Relaxed crystal structures

LiF (P63mc), relaxed in HSEsol:
{"group": "P6_3mc", "cell": {"a": 3.066, "c": 4.77}, "sites": [["Li", "2b", "1/3", "2/3", 0], ["F", "2b", "1/3", "2/3", 0.3892]]}
